Relaxed surfaces of HoPd2Si (Pnma)

Miller indices refer to the conventional cell with roughly a = 7.3 Å, b = 6.9 Å, c = 5.5 Å. A slab's termination, or an adsorbate's site, needn't be the most stable one. Unless it was free, the lattice is the bulk crystal's, which may come from another functional.

A (101) slab with C added as an adsorbate (1 C, 8 Ho, 16 Pd and 8 Si atoms), relaxed in RPBE with the first 17 atoms held:
33
Lattice="7.0489 0 0 0 9.2323 0 0 0 23.2174" pbc="T T F"
Ho 5.287 7.449 6.612
Ho 1.762 2.99 6.862
Pd 3.904 0.824 7.063
Pd 6.67 0.824 7.063
Si 1.762 5.918 7.141
Si 5.287 2.798 7.793
Pd 3.886 4.884 7.813
Pd 6.687 4.884 7.813
Si 1.762 0.331 8.087
Pd 0.367 7.573 8.506
Pd 3.158 7.573 8.506
Si 5.287 6.556 9.318
Pd 0.369 2.436 9.351
Pd 3.156 2.436 9.351
Ho 5.287 0.328 9.644
Ho 1.762 5.252 10.031
Ho 5.287 3.981 10.686
Ho 1.823 8.911 11.112
Pd 6.693 6.87 11.345
Si 1.817 2.634 11.426
Pd 3.929 6.786 11.412
Pd 6.655 1.567 12.071
Pd 3.87 1.621 12.32
Pd 0.432 4.376 12.617
Si 5.279 8.788 12.639
Pd 3.232 4.349 12.881
Si 1.814 6.448 12.856
Si 5.255 3.142 13.634
Pd 3.185 8.298 13.737
Pd 0.404 8.424 13.659
Ho 5.591 6.017 14.009
Ho 1.235 2.198 14.314
C 6.566 3.81 14.678

A (101) slab with C added as an adsorbate (1 C, 8 Ho, 16 Pd and 8 Si atoms), relaxed in RPBE with the first 17 atoms held:
33
Lattice="7.0489 0 0 0 9.2323 0 0 0 23.2174" pbc="T T F"
Ho 5.287 7.449 6.612
Ho 1.762 2.99 6.862
Pd 3.904 0.824 7.063
Pd 6.67 0.824 7.063
Si 1.762 5.918 7.141
Si 5.287 2.798 7.793
Pd 3.886 4.884 7.813
Pd 6.687 4.884 7.813
Si 1.762 0.331 8.087
Pd 0.367 7.573 8.506
Pd 3.158 7.573 8.506
Si 5.287 6.556 9.318
Pd 0.369 2.436 9.351
Pd 3.156 2.436 9.351
Ho 5.287 0.328 9.644
Ho 1.762 5.252 10.031
Ho 5.287 3.981 10.686
Ho 1.721 8.944 11.075
Pd 6.673 6.811 11.341
Si 1.744 2.678 11.415
Pd 3.888 6.801 11.352
Pd 3.864 1.624 12.164
Pd 6.672 1.686 12.227
Si 5.31 8.878 12.586
Pd 0.355 4.411 12.875
Pd 3.176 4.365 12.912
Si 1.765 6.454 12.859
Pd 0.4 8.4 13.648
Pd 3.173 8.364 13.648
Si 5.079 3.133 13.725
Ho 5.339 6.247 13.833
Ho 1.737 1.893 14.262
C 6.748 2.952 14.351

A (101) slab with C added as an adsorbate (1 C, 8 Ho, 16 Pd and 8 Si atoms), relaxed in RPBE with the first 17 atoms held:
33
Lattice="7.0489 0 0 0 9.2323 0 0 0 23.2174" pbc="T T F"
Ho 5.287 7.449 6.612
Ho 1.762 2.99 6.862
Pd 3.904 0.824 7.063
Pd 6.67 0.824 7.063
Si 1.762 5.918 7.141
Si 5.287 2.798 7.793
Pd 3.886 4.884 7.813
Pd 6.687 4.884 7.813
Si 1.762 0.331 8.087
Pd 0.367 7.573 8.506
Pd 3.158 7.573 8.506
Si 5.287 6.556 9.318
Pd 0.369 2.436 9.351
Pd 3.156 2.436 9.351
Ho 5.287 0.328 9.644
Ho 1.762 5.252 10.031
Ho 5.287 3.981 10.686
Ho 1.779 8.941 11.047
Pd 3.871 6.749 11.318
Pd 6.714 6.779 11.286
Si 1.801 2.676 11.418
Pd 3.873 1.591 12.125
Pd 6.692 1.66 12.091
Pd 0.488 4.394 12.793
Si 1.89 6.435 12.924
Pd 3.293 4.302 13.04
Pd 0.449 8.348 13.539
Si 5.435 3.255 13.686
Ho 5.307 6.391 13.727
Pd 3.249 8.469 13.669
Si 5.381 0.371 13.826
Ho 1.587 1.824 14.241
C 6.268 1.853 14.578

A (101) slab (8 Ho, 16 Pd and 8 Si atoms), relaxed in RPBE with the first 17 atoms held:
32
Lattice="7.0489 0 0 0 9.2323 0 0 0 23.2174" pbc="T T F"
Ho 5.287 7.449 6.612
Ho 1.762 2.99 6.862
Pd 3.904 0.824 7.063
Pd 6.67 0.824 7.063
Si 1.762 5.918 7.141
Si 5.287 2.798 7.793
Pd 3.886 4.884 7.813
Pd 6.687 4.884 7.813
Si 1.762 0.331 8.087
Pd 0.367 7.573 8.506
Pd 3.158 7.573 8.506
Si 5.287 6.556 9.318
Pd 0.369 2.436 9.351
Pd 3.156 2.436 9.351
Ho 5.287 0.328 9.644
Ho 1.762 5.252 10.031
Ho 5.287 3.981 10.686
Ho 1.762 8.908 11.073
Si 1.76 2.681 11.403
Pd 3.896 6.801 11.369
Pd 6.682 6.799 11.365
Pd 3.888 1.666 12.213
Pd 6.679 1.663 12.21
Si 5.28 8.902 12.625
Pd 0.36 4.351 12.905
Pd 3.161 4.353 12.903
Si 1.759 6.441 12.916
Si 5.284 3.319 13.579
Pd 0.372 8.412 13.651
Pd 3.14 8.411 13.654
Ho 5.286 6.245 13.858
Ho 1.756 1.789 14.107

A (101) slab with CH3 added as an adsorbate (1 C, 3 H, 8 Ho, 16 Pd and 8 Si atoms), relaxed in RPBE with the first 17 atoms held:
36
Lattice="7.0489 0 0 0 9.2323 0 0 0 23.2174" pbc="T T F"
Ho 5.287 7.449 6.612
Ho 1.762 2.99 6.862
Pd 3.904 0.824 7.063
Pd 6.67 0.824 7.063
Si 1.762 5.918 7.141
Si 5.287 2.798 7.793
Pd 3.886 4.884 7.813
Pd 6.687 4.884 7.813
Si 1.762 0.331 8.087
Pd 0.367 7.573 8.506
Pd 3.158 7.573 8.506
Si 5.287 6.556 9.318
Pd 0.369 2.436 9.351
Pd 3.156 2.436 9.351
Ho 5.287 0.328 9.644
Ho 1.762 5.252 10.031
Ho 5.287 3.981 10.686
Ho 1.763 8.909 11.073
Pd 3.894 6.808 11.347
Pd 6.68 6.812 11.348
Si 1.759 2.682 11.387
Pd 3.89 1.666 12.179
Pd 6.68 1.666 12.187
Si 5.287 8.91 12.613
Pd 0.356 4.333 12.927
Pd 3.174 4.329 12.929
Si 1.762 6.417 12.917
Pd 0.378 8.411 13.645
Pd 3.145 8.411 13.641
Si 5.294 3.178 13.688
Ho 5.287 6.242 13.794
Ho 1.76 1.8 14.085
C 5.278 2.685 15.587
H 4.644 1.798 15.76
H 6.278 2.433 15.98
H 4.889 3.51 16.206

A (101) slab with CH3 added as an adsorbate (1 C, 3 H, 8 Ho, 16 Pd and 8 Si atoms), relaxed in RPBE with the first 17 atoms held:
36
Lattice="7.0489 0 0 0 9.2323 0 0 0 23.2174" pbc="T T F"
Ho 5.287 7.449 6.612
Ho 1.762 2.99 6.862
Pd 3.904 0.824 7.063
Pd 6.67 0.824 7.063
Si 1.762 5.918 7.141
Si 5.287 2.798 7.793
Pd 3.886 4.884 7.813
Pd 6.687 4.884 7.813
Si 1.762 0.331 8.087
Pd 0.367 7.573 8.506
Pd 3.158 7.573 8.506
Si 5.287 6.556 9.318
Pd 0.369 2.436 9.351
Pd 3.156 2.436 9.351
Ho 5.287 0.328 9.644
Ho 1.762 5.252 10.031
Ho 5.287 3.981 10.686
Ho 1.762 8.928 11.08
Pd 3.894 6.802 11.355
Pd 6.678 6.802 11.354
Si 1.763 2.664 11.462
Pd 3.895 1.681 12.211
Pd 6.681 1.681 12.216
Si 5.287 8.917 12.621
Pd 0.354 4.369 12.855
Pd 3.169 4.368 12.858
Si 1.763 6.447 12.9
Si 5.286 3.35 13.54
Pd 0.376 8.392 13.635
Pd 3.15 8.393 13.638
Ho 5.286 6.274 13.875
Ho 1.759 1.804 14.396
C 1.712 2.175 16.719
H 0.88 2.832 17.036
H 2.641 2.63 17.111
H 1.579 1.216 17.258

A (101) slab (12 Ho, 24 Pd and 12 Si atoms), relaxed in r2SCAN:
48
Lattice="6.924 0 0 0 9.1097 0 0 0 27.4768" pbc="T T F"
Ho 5.193 7.319 7.85
Ho 1.731 2.92 8.093
Pd 3.836 0.798 8.321
Pd 6.549 0.798 8.321
Si 1.731 5.847 8.31
Si 5.193 2.763 9.02
Pd 3.813 4.807 9.028
Pd 6.573 4.807 9.028
Si 1.731 0.304 9.337
Pd 0.354 7.445 9.723
Pd 3.108 7.445 9.723
Si 5.193 6.409 10.543
Pd 0.359 2.401 10.575
Pd 3.103 2.401 10.575
Ho 5.193 0.319 10.805
Ho 1.731 5.117 11.118
Ho 5.193 3.863 11.956
Ho 1.731 8.792 12.26
Si 1.731 2.617 12.621
Pd 3.823 6.721 12.567
Pd 6.562 6.721 12.567
Pd 3.82 1.555 13.374
Pd 6.566 1.555 13.374
Si 5.193 8.627 13.646
Si 1.731 6.285 13.831
Pd 0.358 4.247 14.103
Pd 3.104 4.247 14.103
Si 5.193 3.185 14.856
Pd 0.361 8.19 14.91
Pd 3.101 8.19 14.91
Ho 5.193 6.119 15.217
Ho 1.731 1.939 15.521
Ho 5.193 0.685 16.359
Ho 1.731 5.482 16.671
Pd 3.821 3.4 16.901
Pd 6.565 3.4 16.901
Si 1.731 8.502 16.934
Pd 3.816 7.466 17.754
Pd 6.57 7.466 17.754
Si 5.193 5.497 18.14
Pd 0.351 0.994 18.449
Pd 3.111 0.994 18.449
Si 1.731 3.039 18.457
Pd 0.374 5.004 19.155
Pd 3.088 5.004 19.155
Si 5.193 9.064 19.167
Ho 5.193 2.882 19.383
Ho 1.731 7.593 19.626

A (110) slab (12 Ho, 24 Pd and 12 Si atoms), relaxed in r2SCAN:
48
Lattice="5.4897 0 0 0 10.0395 0 0 0 29.1154" pbc="T T F"
Si 4.669 9.75 7.812
Pd 3.209 1.608 7.904
Pd 4.932 7.28 8.231
Ho 4.659 4.347 8.278
Ho 1.911 8.894 8.353
Pd 1.992 5.863 8.514
Si 1.904 3.471 8.83
Pd 0.5 1.438 8.896
Si 3.476 7.104 10.114
Pd 5.029 9.094 10.268
Ho 3.506 1.599 10.612
Pd 3.261 4.572 10.725
Pd 0.518 3.331 10.904
Ho 0.742 6.349 10.945
Si 0.771 0.818 11.406
Pd 2.233 8.838 11.39
Si 4.71 4.484 12.701
Pd 3.261 6.502 12.677
Pd 4.973 1.949 13.193
Ho 4.711 9.015 13.197
Pd 2.242 0.686 13.382
Ho 1.964 3.688 13.45
Pd 0.509 6.211 13.929
Si 1.966 8.212 13.923
Si 3.523 1.827 15.192
Pd 4.981 3.828 15.186
Ho 3.526 6.352 15.665
Pd 3.247 9.353 15.734
Ho 0.779 1.024 15.918
Pd 0.517 8.091 15.922
Pd 2.229 3.538 16.439
Si 0.779 5.556 16.415
Pd 3.257 1.201 17.726
Si 4.718 9.222 17.71
Ho 4.748 3.691 18.171
Pd 4.971 6.709 18.212
Pd 2.229 5.468 18.39
Ho 1.984 8.441 18.504
Pd 0.461 0.946 18.847
Si 2.014 2.935 19.002
Pd 4.99 8.602 20.22
Si 3.586 6.568 20.285
Pd 3.498 4.176 20.601
Ho 3.578 1.146 20.763
Ho 0.83 5.693 20.838
Pd 0.558 2.759 20.885
Pd 2.28 8.432 21.212
Si 0.82 0.29 21.303

A (201) slab (16 Ho, 32 Pd and 16 Si atoms), relaxed in r2SCAN:
64
Lattice="6.924 0 0 0 13.168 0 0 0 27.1521" pbc="T T F"
Pd 3.83 1.975 7.789
Pd 6.556 1.975 7.789
Ho 1.731 3.935 8.321
Si 1.731 1.039 8.443
Pd 0.312 12.248 8.508
Pd 3.15 12.248 8.508
Si 5.193 10.837 8.616
Ho 1.731 9.762 8.863
Si 5.193 3.481 9.167
Si 1.731 6.838 9.294
Ho 5.193 7.999 9.326
Pd 3.807 5.415 9.816
Pd 6.579 5.415 9.816
Ho 5.193 0.492 9.896
Pd 0.364 2.569 10.45
Pd 3.098 2.569 10.45
Pd 3.82 10.561 10.721
Pd 6.566 10.561 10.721
Ho 1.731 12.649 11.075
Pd 0.349 7.737 11.327
Pd 3.113 7.737 11.327
Si 5.193 6.42 11.74
Ho 1.731 5.078 11.77
Si 1.731 9.737 11.78
Ho 5.193 3.516 12.244
Si 1.731 2.137 12.425
Si 5.193 12.017 12.377
Pd 3.822 0.851 12.805
Pd 6.564 0.851 12.805
Ho 5.193 9.129 12.969
Pd 0.357 11.166 13.421
Pd 3.105 11.166 13.421
Pd 3.819 6.016 13.731
Pd 6.567 6.016 13.731
Ho 1.731 8.052 14.183
Pd 0.36 3.162 14.347
Pd 3.102 3.162 14.347
Si 5.193 1.877 14.727
Si 1.731 5.165 14.775
Ho 1.731 0.498 14.908
Si 5.193 7.445 15.373
Si 1.731 10.761 15.412
Ho 5.193 12.103 15.382
Pd 3.811 9.444 15.825
Pd 6.575 9.444 15.825
Ho 5.193 4.532 16.077
Pd 0.358 6.62 16.431
Pd 3.104 6.62 16.431
Pd 3.826 1.444 16.702
Pd 6.559 1.444 16.702
Ho 1.731 3.522 17.256
Pd 0.345 11.767 17.336
Pd 3.117 11.767 17.336
Ho 1.731 9.183 17.826
Si 5.193 10.343 17.858
Si 1.731 0.532 17.985
Ho 5.193 7.419 18.289
Si 1.731 6.344 18.536
Pd 3.773 4.933 18.644
Pd 6.612 4.933 18.644
Si 5.193 2.975 18.709
Ho 5.193 0.079 18.831
Pd 0.368 2.038 19.363
Pd 3.094 2.038 19.363

A (211) slab (16 Ho, 32 Pd and 16 Si atoms), relaxed in r2SCAN:
64
Lattice="8.8362 0 0 -2.015 11.2636 0 0 0 26.4476" pbc="T T F"
Pd 1.654 1.222 7.857
Si 5.09 9.576 8.175
Si 0.955 3.432 8.554
Ho 3.092 7.58 8.651
Pd -1.455 10.021 8.758
Ho 4.107 2.172 8.947
Pd 7.267 3.983 8.866
Pd 0.524 5.816 8.852
Ho 7.953 1.151 9.241
Pd 3.181 10.695 9.318
Si 0.774 10.877 9.299
Ho 6.865 7.179 9.392
Pd 2.874 4.656 9.567
Pd 0.667 8.545 9.76
Si 5.298 4.716 9.982
Pd 1.656 2.064 10.574
Pd 5.128 9.277 10.589
Si 1.604 6.527 10.853
Pd 6.056 2.643 11.211
Pd 4.05 6.633 11.199
Ho -0.204 4.207 11.287
Si 6.251 0.203 11.474
Pd 3.807 0.655 11.497
Ho -1.103 10.149 11.662
Ho 2.535 9.127 12
Pd -0.433 7.278 12.115
Ho 3.542 3.788 12.247
Si 6.026 7.75 12.249
Pd 8.238 1.369 12.362
Pd 6.112 5.292 12.417
Si 1.884 1.402 12.897
Pd 1.723 5.967 13.168
Pd 5.098 9.989 13.279
Si 6.953 3.29 13.55
Pd 0.709 10.663 14.031
Pd 0.598 3.323 14.086
Ho 5.295 0.905 14.201
Si 0.795 8.206 14.198
Pd 7.254 8.678 14.333
Ho 4.286 6.829 14.447
Ho -0.912 5.806 14.786
Pd 5.029 4.038 14.95
Si 2.586 4.489 14.973
Ho 0.204 0.485 15.161
Pd 2.78 2.049 15.237
Pd 2.771 9.323 15.249
Si 5.217 9.429 15.594
Pd 7.18 2.628 15.874
Pd 1.693 6.679 15.859
Si 1.523 11.24 16.466
Pd 6.154 7.411 16.688
Pd 5.962 0.036 16.88
Si 6.048 5.079 17.149
Pd 3.64 5.261 17.13
Ho -0.044 8.777 17.055
Ho 0.883 3.541 17.207
Ho 4.729 2.52 17.5
Pd 1.569 0.709 17.582
Pd 6.297 10.14 17.596
Pd -0.559 5.935 17.69
Ho 3.729 8.376 17.797
Si 7.881 1.26 17.894
Si 1.731 6.38 18.273
Pd 7.182 3.471 18.59
